Relaxed structures: Fm-3m Al(111) on Cmc21 WP2(010)

16 cells of Al(111) on 7 of WP2(010), with [1-21] along [001]; the film is strained by +2.1% and −1.3% in the plane and −0.1% along its normal. The learned potential PET-MAD placed the film on the substrate, for up to three pairs of terminations. DFT then relaxed up to 6 Å on each side of the interface, with the rest of the substrate held and the rest of the film rigid, and the same atoms of each slab alone.

The interface (Al96P84W42), relaxed in r2SCAN+rVV10:
222
Lattice="0 4.9722 0 -22.201 0 0 0 0 43.2" pbc="T T F"
P -20.611 3.789 7.079
P -17.44 3.789 7.079
P -14.268 3.789 7.079
P -11.097 3.789 7.079
P -7.925 3.789 7.079
P -4.753 3.789 7.079
P -1.582 3.789 7.079
P -20.611 0.565 8.447
P -17.44 0.565 8.447
P -14.268 0.565 8.447
P -11.097 0.565 8.447
P -7.925 0.565 8.447
P -4.753 0.565 8.447
P -1.582 0.565 8.447
W -22.197 2.5 8.487
W -19.026 2.5 8.487
W -15.854 2.5 8.487
W -12.682 2.5 8.487
W -9.511 2.5 8.487
W -6.339 2.5 8.487
W -3.168 2.5 8.487
P -20.611 3.082 10.222
P -17.439 3.082 10.222
P -14.268 3.082 10.222
P -11.096 3.082 10.222
P -7.925 3.082 10.222
P -4.753 3.082 10.222
P -1.582 3.082 10.222
W -22.198 4.971 10.385
W -19.026 4.971 10.385
W -15.854 4.971 10.385
W -12.683 4.971 10.385
W -9.511 4.971 10.385
W -6.34 4.971 10.385
W -3.168 4.971 10.385
P -20.613 1.459 11.62
P -17.441 1.459 11.62
P -14.27 1.459 11.62
P -11.098 1.459 11.62
P -7.926 1.459 11.62
P -4.755 1.459 11.62
P -1.583 1.459 11.62
P -19.029 3.981 12.713
P -15.858 3.981 12.713
P -12.686 3.981 12.713
P -9.515 3.981 12.713
P -6.343 3.981 12.713
P -3.172 3.981 12.713
P 0 3.981 12.713
W -20.615 2.482 13.911
W -17.444 2.482 13.911
W -14.272 2.482 13.911
W -11.101 2.482 13.911
W -7.929 2.482 13.911
W -4.757 2.482 13.911
W -1.586 2.482 13.911
P -19.029 0.583 14.175
P -15.858 0.583 14.175
P -12.686 0.583 14.175
P -9.515 0.583 14.175
P -6.343 0.583 14.175
P -3.172 0.583 14.175
P 0 0.583 14.175
P -19.029 3.069 15.726
P -15.858 3.069 15.726
P -12.686 3.069 15.726
P -9.515 3.069 15.726
P -6.343 3.069 15.726
P -3.172 3.069 15.726
P 0 3.069 15.726
W -20.615 4.968 15.99
W -17.444 4.968 15.99
W -14.272 4.968 15.99
W -11.101 4.968 15.99
W -7.929 4.968 15.99
W -4.757 4.968 15.99
W -1.586 4.968 15.99
P -19.029 1.495 17.188
P -15.858 1.495 17.188
P -12.686 1.495 17.188
P -9.515 1.495 17.188
P -6.343 1.495 17.188
P -3.172 1.495 17.188
P 0 1.495 17.188
P -20.62 3.956 18.269
P -17.446 3.952 18.26
P -14.271 3.952 18.261
P -11.097 3.956 18.27
P -7.925 3.965 18.285
P -4.758 3.97 18.294
P -1.591 3.965 18.285
W -19.03 2.48 19.494
W -15.859 2.478 19.49
W -12.687 2.48 19.494
W -9.512 2.485 19.51
W -6.341 2.491 19.53
W -3.175 2.491 19.529
W -0.004 2.485 19.51
P -20.625 0.579 19.702
P -17.445 0.581 19.683
P -14.271 0.581 19.683
P -11.092 0.579 19.703
P -7.916 0.579 19.736
P -1.6 0.579 19.735
P -4.758 0.58 19.753
P -17.436 3.059 21.347
P -14.281 3.059 21.348
P -20.598 3.068 21.354
P -11.119 3.068 21.354
P -7.945 3.081 21.369
P -4.758 3.089 21.375
P -1.57 3.081 21.369
W -15.859 4.933 21.444
W -22.164 4.946 21.492
W -19.003 4.936 21.453
W -12.714 4.936 21.454
W -9.553 4.947 21.493
W -6.364 4.96 21.54
W -3.152 4.96 21.539
P -17.425 1.345 22.673
P -14.294 1.345 22.673
P -20.562 1.361 22.687
P -11.156 1.361 22.687
P -7.976 1.393 22.738
P -1.54 1.391 22.736
P -4.758 1.416 22.773
Al -18.771 4.522 24.309
Al -15.862 4.542 24.297
Al -12.953 4.521 24.309
Al -21.608 4.467 24.357
Al -10.118 4.466 24.359
Al -7.399 4.405 24.499
Al -2.129 4.405 24.496
Al -4.764 4.389 24.635
Al -6.131 1.972 24.795
Al -3.395 1.973 24.797
Al -20.096 2.149 24.859
Al -11.63 2.148 24.859
Al -8.865 2.061 24.856
Al -0.661 2.063 24.856
Al -17.279 2.196 24.857
Al -14.445 2.196 24.857
Al -20.02 0.306 26.902
Al -17.249 0.31 26.883
Al -14.477 0.31 26.883
Al -11.706 0.306 26.902
Al -8.932 0.295 26.942
Al -0.593 0.295 26.941
Al -6.156 0.293 26.979
Al -3.369 0.293 26.979
Al -4.763 2.807 27.037
Al -21.427 2.841 27.084
Al -10.299 2.841 27.084
Al -7.52 2.824 27.055
Al -2.005 2.824 27.056
Al -18.646 2.851 27.09
Al -15.863 2.854 27.088
Al -13.08 2.851 27.09
Al -21.413 1.171 29.345
Al -18.638 1.171 29.345
Al -15.863 1.171 29.345
Al -13.088 1.171 29.345
Al -10.313 1.171 29.345
Al -7.537 1.171 29.345
Al -4.762 1.171 29.345
Al -1.987 1.171 29.345
Al -20.026 3.657 29.345
Al -17.25 3.657 29.345
Al -14.475 3.657 29.345
Al -11.7 3.657 29.345
Al -8.925 3.657 29.345
Al -6.15 3.657 29.345
Al -3.375 3.657 29.345
Al -0.6 3.657 29.345
Al -20.026 2 31.639
Al -17.25 2 31.639
Al -14.475 2 31.639
Al -11.7 2 31.639
Al -8.925 2 31.639
Al -6.15 2 31.639
Al -3.375 2 31.639
Al -0.6 2 31.639
Al -21.413 4.486 31.639
Al -18.638 4.486 31.639
Al -15.863 4.486 31.639
Al -13.088 4.486 31.639
Al -10.313 4.486 31.639
Al -7.537 4.486 31.639
Al -4.762 4.486 31.639
Al -1.987 4.486 31.639
Al -20.024 0.368 33.929
Al -17.248 0.368 33.929
Al -14.473 0.368 33.929
Al -11.698 0.368 33.929
Al -8.923 0.368 33.929
Al -6.148 0.368 33.929
Al -3.373 0.368 33.929
Al -0.598 0.368 33.929
Al -21.411 2.854 33.929
Al -18.636 2.854 33.929
Al -15.861 2.854 33.929
Al -13.086 2.854 33.929
Al -10.311 2.854 33.929
Al -7.536 2.854 33.929
Al -4.761 2.854 33.929
Al -1.985 2.854 33.929
Al -21.414 1.214 36.243
Al -18.639 1.214 36.243
Al -15.864 1.214 36.243
Al -13.089 1.214 36.243
Al -10.314 1.214 36.243
Al -7.539 1.214 36.243
Al -4.764 1.214 36.243
Al -1.988 1.214 36.243
Al -20.027 3.7 36.243
Al -17.252 3.7 36.243
Al -14.477 3.7 36.243
Al -11.701 3.7 36.243
Al -8.926 3.7 36.243
Al -6.151 3.7 36.243
Al -3.376 3.7 36.243
Al -0.601 3.7 36.243

The strained slab of Fm-3m Al(111) alone (Al96), relaxed in r2SCAN+rVV10:
96
Lattice="0 4.9722 0 -22.201 0 0 0 0 25.6" pbc="T T F"
Al -20.024 1.992 6.992
Al -17.249 1.992 6.992
Al -14.473 1.992 6.992
Al -11.698 1.992 6.992
Al -8.923 1.991 6.992
Al -6.148 1.992 6.992
Al -3.373 1.992 6.992
Al -0.598 1.991 6.992
Al -21.411 4.478 6.991
Al -18.636 4.478 6.991
Al -15.861 4.478 6.991
Al -13.086 4.478 6.991
Al -10.311 4.478 6.992
Al -7.536 4.478 6.992
Al -4.761 4.478 6.992
Al -1.985 4.478 6.992
Al -20.024 0.363 9.335
Al -17.249 0.363 9.335
Al -14.473 0.363 9.335
Al -11.698 0.363 9.335
Al -8.923 0.363 9.335
Al -6.148 0.363 9.335
Al -3.373 0.363 9.335
Al -0.598 0.363 9.335
Al -21.411 2.849 9.335
Al -18.636 2.85 9.335
Al -15.861 2.85 9.335
Al -13.086 2.85 9.335
Al -10.311 2.85 9.335
Al -7.536 2.849 9.335
Al -4.761 2.849 9.335
Al -1.986 2.849 9.335
Al -21.411 1.208 11.652
Al -18.636 1.208 11.652
Al -15.861 1.208 11.652
Al -13.085 1.208 11.652
Al -10.31 1.208 11.652
Al -7.535 1.208 11.652
Al -4.76 1.208 11.652
Al -1.985 1.208 11.652
Al -20.023 3.694 11.652
Al -17.248 3.694 11.652
Al -14.473 3.694 11.652
Al -11.698 3.694 11.652
Al -8.923 3.694 11.652
Al -6.148 3.694 11.652
Al -3.373 3.694 11.652
Al -0.597 3.694 11.652
Al -20.023 2.037 13.947
Al -17.248 2.037 13.947
Al -14.473 2.037 13.947
Al -11.698 2.037 13.947
Al -8.923 2.037 13.947
Al -6.148 2.037 13.947
Al -3.373 2.037 13.947
Al -0.597 2.037 13.947
Al -21.411 4.523 13.947
Al -18.636 4.523 13.947
Al -15.861 4.523 13.947
Al -13.085 4.523 13.947
Al -10.31 4.523 13.947
Al -7.535 4.523 13.947
Al -4.76 4.523 13.947
Al -1.985 4.523 13.947
Al -20.021 0.405 16.236
Al -17.246 0.405 16.236
Al -14.471 0.405 16.236
Al -11.696 0.405 16.236
Al -8.921 0.405 16.236
Al -6.146 0.405 16.236
Al -3.371 0.405 16.236
Al -0.596 0.405 16.236
Al -21.409 2.891 16.236
Al -18.634 2.891 16.236
Al -15.859 2.891 16.236
Al -13.084 2.891 16.236
Al -10.308 2.891 16.236
Al -7.533 2.891 16.236
Al -4.758 2.891 16.236
Al -1.983 2.891 16.236
Al -21.412 1.251 18.55
Al -18.637 1.251 18.55
Al -15.862 1.251 18.55
Al -13.087 1.251 18.55
Al -10.312 1.251 18.55
Al -7.537 1.251 18.55
Al -4.761 1.251 18.55
Al -1.986 1.251 18.55
Al -20.024 3.737 18.55
Al -17.249 3.737 18.55
Al -14.474 3.737 18.55
Al -11.699 3.737 18.55
Al -8.924 3.737 18.55
Al -6.149 3.737 18.55
Al -3.374 3.737 18.55
Al -0.599 3.737 18.55
